Relaxed structures from a DFT study of MeNH2 adsorbed on hydroxylated monoclinic ZrO2(-111), with 4.5 bridging OH per nm²

They can include metastable forms and reference structures, such as a clean host or a free molecule. Learned potentials proposed many of the starting structures, and made any amorphous part.

A slab (CH17NO78Zr36), relaxed in r2SCAN+rVV10 with the first 45 atoms held:
133
Lattice="11.9703 0 0 -4.9808 11.1149 0 0 0 27" pbc="T T F"
H 0.136 2.003 5.001
H 6.455 5.707 5.001
H 0.808 9.414 5
H 7.439 2.711 5.131
H 1.79 6.416 5.131
H -3.862 10.115 5.135
O -0.314 2.757 5.399
O 6.005 6.461 5.4
O 0.357 10.167 5.4
O 7.946 3.331 5.665
O 2.297 7.037 5.664
O -3.355 10.739 5.665
O 10.665 0.424 6.316
O 5.014 4.129 6.315
O -0.636 7.834 6.316
O 4.149 0.677 6.63
O 8.146 0.699 6.563
Zr 9.684 2.355 6.648
O -1.501 4.382 6.631
O 2.496 4.404 6.561
Zr 4.033 6.059 6.648
O -3.155 8.109 6.562
O 4.819 8.087 6.63
Zr -1.617 9.764 6.647
Zr 3.741 2.632 7.046
Zr -1.91 6.337 7.046
Zr 4.411 10.042 7.046
Zr 6.226 0.108 7.101
Zr 0.575 3.813 7.1
Zr 6.894 7.518 7.101
O 1.75 2.014 7.175
O 8.07 5.719 7.178
O 2.42 9.424 7.178
Zr 0.501 0.4 7.405
Zr 6.821 4.106 7.405
Zr 1.17 7.811 7.405
O 5.89 2.14 7.743
O 0.24 5.845 7.743
O 6.559 9.55 7.743
O -0.659 2.231 8.026
O 5.661 5.936 8.027
O 0.011 9.641 8.027
O 8.57 3.07 8.241
O 2.919 6.775 8.241
O -2.731 10.48 8.24
O 3.789 2.992 8.997
O -1.85 6.724 8.988
O 4.465 10.427 8.978
O 6.675 0.202 9.314
O 1.039 3.891 9.329
O 7.351 7.592 9.305
O 0.248 0.322 9.541
O 6.562 4.018 9.544
O 0.91 7.72 9.545
Zr 5.555 2.03 9.848
Zr 6.233 9.437 9.835
Zr -0.09 5.738 9.855
O -1.401 4.175 10.019
O 4.922 7.871 10.035
O 4.244 0.46 10.063
Zr -0.279 2.337 10.172
Zr 6.039 6.037 10.169
Zr 0.398 9.743 10.16
Zr 8.62 3.564 10.257
Zr 2.972 7.249 10.254
Zr -2.688 10.948 10.285
O 9.738 1.742 10.407
O 4.083 5.418 10.4
O -1.552 9.139 10.438
Zr 8.426 0.171 10.569
Zr 2.773 3.855 10.603
Zr -2.88 7.574 10.576
O 2.474 9.278 10.849
O 1.779 1.845 10.924
O 8.105 5.585 10.884
O 7.302 2.003 11.114
O 1.651 5.694 11.12
O -4.009 9.4 11.073
O -1.106 6.613 11.448
O 5.231 10.356 11.404
O 4.552 2.894 11.456
O -0.229 2.816 12.198
O 6.076 6.455 12.193
O 0.489 10.214 12.18
O 8.991 3.668 12.398
O 3.34 7.349 12.391
O -2.371 11.027 12.515
O 8.103 0.046 12.666
O 2.433 3.739 12.705
O -3.194 7.468 12.682
Zr 7.832 5.484 13.029
Zr 2.224 9.165 12.997
Zr 1.504 1.77 13.061
Zr 7.801 2.091 13.324
O 6.597 3.874 13.322
Zr 2.094 5.777 13.341
O 0.929 7.59 13.272
Zr 5.246 10.654 13.348
Zr 4.595 3.26 13.398
Zr -1.068 7.014 13.391
Zr -3.581 9.423 13.401
O 0.27 0.156 13.489
O 6.38 8.834 13.612
O 9.829 1.515 13.803
Zr -1.345 3.585 13.783
O 0.156 5.205 13.807
O 4.176 5.199 13.812
Zr 4.958 7.243 13.773
Zr -0.573 10.992 13.76
O 5.867 1.481 13.866
O -1.483 9.002 13.913
O 3.325 1.729 14.11
O -2.334 5.505 14.116
O 3.973 9.188 14.139
O 1.194 9.957 14.729
O 0.344 2.607 14.786
O 6.736 6.338 14.761
O 8.697 3.163 15.04
O 2.992 6.85 15.023
H 7.279 6.993 15.22
H 1.732 10.585 15.22
H 0.051 1.827 15.271
H 8.248 3.922 15.429
H 2.543 7.617 15.396
O -3.601 9.386 15.464
H 7.508 9.547 15.858
H -2.086 10.315 16.036
N -1.154 10.757 16.043
H -0.512 10.027 16.338
H 3.147 1.528 16.642
H 4.861 1.247 16.934
C 3.873 0.785 16.966
H 3.656 0.492 17.997

A slab (CH17NO78Zr36), relaxed in r2SCAN+rVV10 with the first 45 atoms held:
133
Lattice="11.9703 0 0 -4.9808 11.1149 0 0 0 27" pbc="T T F"
H 0.136 2.003 5.001
H 6.455 5.707 5.001
H 0.808 9.414 5
H 7.439 2.711 5.131
H 1.79 6.416 5.131
H -3.862 10.115 5.135
O -0.314 2.757 5.399
O 6.005 6.461 5.4
O 0.357 10.167 5.4
O 7.946 3.331 5.665
O 2.297 7.037 5.664
O -3.355 10.739 5.665
O 10.665 0.424 6.316
O 5.014 4.129 6.315
O -0.636 7.834 6.316
O 4.149 0.677 6.63
O 8.146 0.699 6.563
Zr 9.684 2.355 6.648
O -1.501 4.382 6.631
O 2.496 4.404 6.561
Zr 4.033 6.059 6.648
O -3.155 8.109 6.562
O 4.819 8.087 6.63
Zr -1.617 9.764 6.647
Zr 3.741 2.632 7.046
Zr -1.91 6.337 7.046
Zr 4.411 10.042 7.046
Zr 6.226 0.108 7.101
Zr 0.575 3.813 7.1
Zr 6.894 7.518 7.101
O 1.75 2.014 7.175
O 8.07 5.719 7.178
O 2.42 9.424 7.178
Zr 0.501 0.4 7.405
Zr 6.821 4.106 7.405
Zr 1.17 7.811 7.405
O 5.89 2.14 7.743
O 0.24 5.845 7.743
O 6.559 9.55 7.743
O -0.659 2.231 8.026
O 5.661 5.936 8.027
O 0.011 9.641 8.027
O 8.57 3.07 8.241
O 2.919 6.775 8.241
O -2.731 10.48 8.24
O 3.797 3.021 8.976
O -1.861 6.699 8.996
O 4.471 10.429 8.989
O 6.684 0.182 9.306
O 1.024 3.907 9.311
O 7.358 7.596 9.33
O 0.24 0.31 9.544
O 6.568 4.027 9.543
O 0.911 7.724 9.544
Zr 5.565 2.027 9.836
Zr -0.096 5.735 9.846
Zr 6.229 9.444 9.855
O 4.253 0.461 10.026
O 4.919 7.879 10.017
O -1.407 4.165 10.058
Zr -0.272 2.334 10.161
Zr 6.04 6.041 10.176
Zr 0.389 9.743 10.169
Zr 8.614 3.538 10.286
Zr 2.97 7.27 10.256
Zr -2.677 10.957 10.251
O 9.751 1.728 10.441
O 4.088 5.446 10.41
O -1.567 9.124 10.403
Zr 8.423 0.163 10.579
Zr 2.775 3.876 10.566
Zr -2.878 7.56 10.601
O 1.805 1.871 10.843
O 8.099 5.551 10.925
O 2.455 9.291 10.884
O 7.296 1.988 11.072
O 1.65 5.709 11.109
O -3.999 9.401 11.119
O 4.548 2.931 11.404
O -1.103 6.595 11.454
O 5.214 10.309 11.454
O -0.176 2.812 12.179
O 6.085 6.526 12.205
O 0.43 10.171 12.192
O 3.337 7.376 12.394
O -2.299 11.063 12.386
O 8.952 3.616 12.518
O 8.11 0.058 12.689
O 2.452 3.756 12.665
O -3.217 7.453 12.704
Zr 1.561 1.762 12.991
Zr 2.185 9.19 13.026
Zr 7.821 5.467 13.063
O 0.262 0.186 13.239
Zr 4.578 3.255 13.346
Zr 2.143 5.8 13.314
O 0.94 7.584 13.308
Zr -3.549 9.495 13.328
Zr 7.723 2.022 13.395
O 6.582 3.865 13.392
Zr -1.061 6.971 13.394
Zr 5.26 10.72 13.398
O 5.718 1.433 13.628
Zr -1.239 3.586 13.763
O 4.177 5.235 13.782
Zr 4.966 7.27 13.792
O -1.476 8.91 13.818
Zr -0.686 10.958 13.772
O 9.822 1.586 13.923
O 0.208 5.192 13.861
O 6.501 8.931 13.879
O 3.308 1.783 14.136
O -2.335 5.447 14.123
O 3.996 9.195 14.108
O 0.533 2.542 14.724
O 6.696 6.319 14.781
O 1.086 10.038 14.761
O 3.027 6.864 15.035
O -2.665 10.566 15.019
H 1.071 3.159 15.23
H 1.62 10.69 15.234
H 7.202 6.973 15.274
H 1.868 0.221 15.39
H 2.575 7.621 15.425
O 7.713 2.102 15.452
H 6.874 2.349 15.849
H 9.23 2.95 16.034
N 10.18 3.357 16.046
H 10.799 2.604 16.332
H 9.544 5.245 16.671
H -0.71 4.937 16.927
C -1.704 4.49 16.976
H 10.062 4.196 18.009

A slab (CH17NO78Zr36), relaxed in r2SCAN+rVV10 with the first 45 atoms held:
133
Lattice="11.9703 0 0 -4.9808 11.1149 0 0 0 27" pbc="T T F"
H 0.136 2.003 5.001
H 6.455 5.707 5.001
H 0.808 9.414 5
H 7.439 2.711 5.131
H 1.79 6.416 5.131
H -3.862 10.115 5.135
O -0.314 2.757 5.399
O 6.005 6.461 5.4
O 0.357 10.167 5.4
O 7.946 3.331 5.665
O 2.297 7.037 5.664
O -3.355 10.739 5.665
O 10.665 0.424 6.316
O 5.014 4.129 6.315
O -0.636 7.834 6.316
O 4.149 0.677 6.63
O 8.146 0.699 6.563
Zr 9.684 2.355 6.648
O -1.501 4.382 6.631
O 2.496 4.404 6.561
Zr 4.033 6.059 6.648
O -3.155 8.109 6.562
O 4.819 8.087 6.63
Zr -1.617 9.764 6.647
Zr 3.741 2.632 7.046
Zr -1.91 6.337 7.046
Zr 4.411 10.042 7.046
Zr 6.226 0.108 7.101
Zr 0.575 3.813 7.1
Zr 6.894 7.518 7.101
O 1.75 2.014 7.175
O 8.07 5.719 7.178
O 2.42 9.424 7.178
Zr 0.501 0.4 7.405
Zr 6.821 4.106 7.405
Zr 1.17 7.811 7.405
O 5.89 2.14 7.743
O 0.24 5.845 7.743
O 6.559 9.55 7.743
O -0.659 2.231 8.026
O 5.661 5.936 8.027
O 0.011 9.641 8.027
O 8.57 3.07 8.241
O 2.919 6.775 8.241
O -2.731 10.48 8.24
O 3.797 3.013 8.987
O -1.855 6.716 8.988
O 4.467 10.423 8.989
O 6.687 0.198 9.318
O 1.032 3.899 9.315
O 7.355 7.604 9.32
O 0.242 0.316 9.545
O 6.563 4.018 9.547
O 0.91 7.724 9.545
Zr 5.564 2.03 9.846
Zr -0.091 5.734 9.843
Zr 6.23 9.442 9.845
O 4.246 0.466 10.01
O -1.406 4.168 10.022
O 4.917 7.874 10.016
Zr -0.282 2.339 10.168
Zr 6.036 6.044 10.168
Zr 0.387 9.75 10.166
Zr 8.617 3.548 10.271
Zr 2.968 7.262 10.262
Zr -2.681 10.968 10.262
O 9.742 1.725 10.419
O 4.091 5.431 10.415
O -1.561 9.136 10.417
Zr 8.423 0.162 10.588
Zr 2.773 3.866 10.581
Zr -2.877 7.571 10.586
O 1.778 1.877 10.884
O 8.098 5.574 10.892
O 2.449 9.286 10.882
O 7.299 1.992 11.127
O 1.648 5.698 11.109
O -3.999 9.408 11.112
O 4.543 2.894 11.436
O -1.11 6.591 11.438
O 5.215 10.298 11.442
O -0.225 2.832 12.196
O 6.092 6.529 12.197
O 0.439 10.241 12.183
O 8.984 3.642 12.414
O 3.341 7.353 12.391
O -2.303 11.074 12.396
O 8.104 0.052 12.689
O 2.446 3.756 12.687
O -3.207 7.465 12.689
Zr 1.53 1.78 13.024
Zr 7.843 5.48 13.024
Zr 2.189 9.191 13.021
O 0.27 0.181 13.261
O 6.6 3.874 13.318
Zr 2.119 5.789 13.326
O 0.941 7.587 13.265
Zr -3.531 9.5 13.329
Zr 7.768 2.061 13.376
Zr 4.598 3.259 13.374
Zr -1.049 6.973 13.375
Zr 5.27 10.672 13.382
O 5.812 1.492 13.819
O 9.843 1.519 13.832
Zr -1.337 3.553 13.781
O 4.188 5.222 13.805
Zr 4.968 7.241 13.784
O -1.456 8.926 13.803
Zr -0.667 10.953 13.786
O 0.193 5.197 13.867
O 6.519 8.909 13.879
O 3.318 1.771 14.126
O -2.323 5.479 14.105
O 4.001 9.159 14.09
O 1.102 10.025 14.737
O 0.397 2.569 14.769
O 6.721 6.284 14.769
O 2.996 6.848 15.035
O -2.645 10.553 15.034
O 8.713 3.213 15.074
H 1.692 10.721 15.101
H 7.226 6.954 15.242
H 0.914 3.204 15.276
H 1.885 0.197 15.423
H 8.296 4.013 15.416
H 2.531 7.603 15.414
N 7.844 0.741 16.123
H 8.234 1.685 16.068
H 4.804 11.082 16.263
H 7.012 0.812 16.703
H 3.532 9.929 16.671
C 3.841 10.969 16.767
H 8.986 0.085 17.824
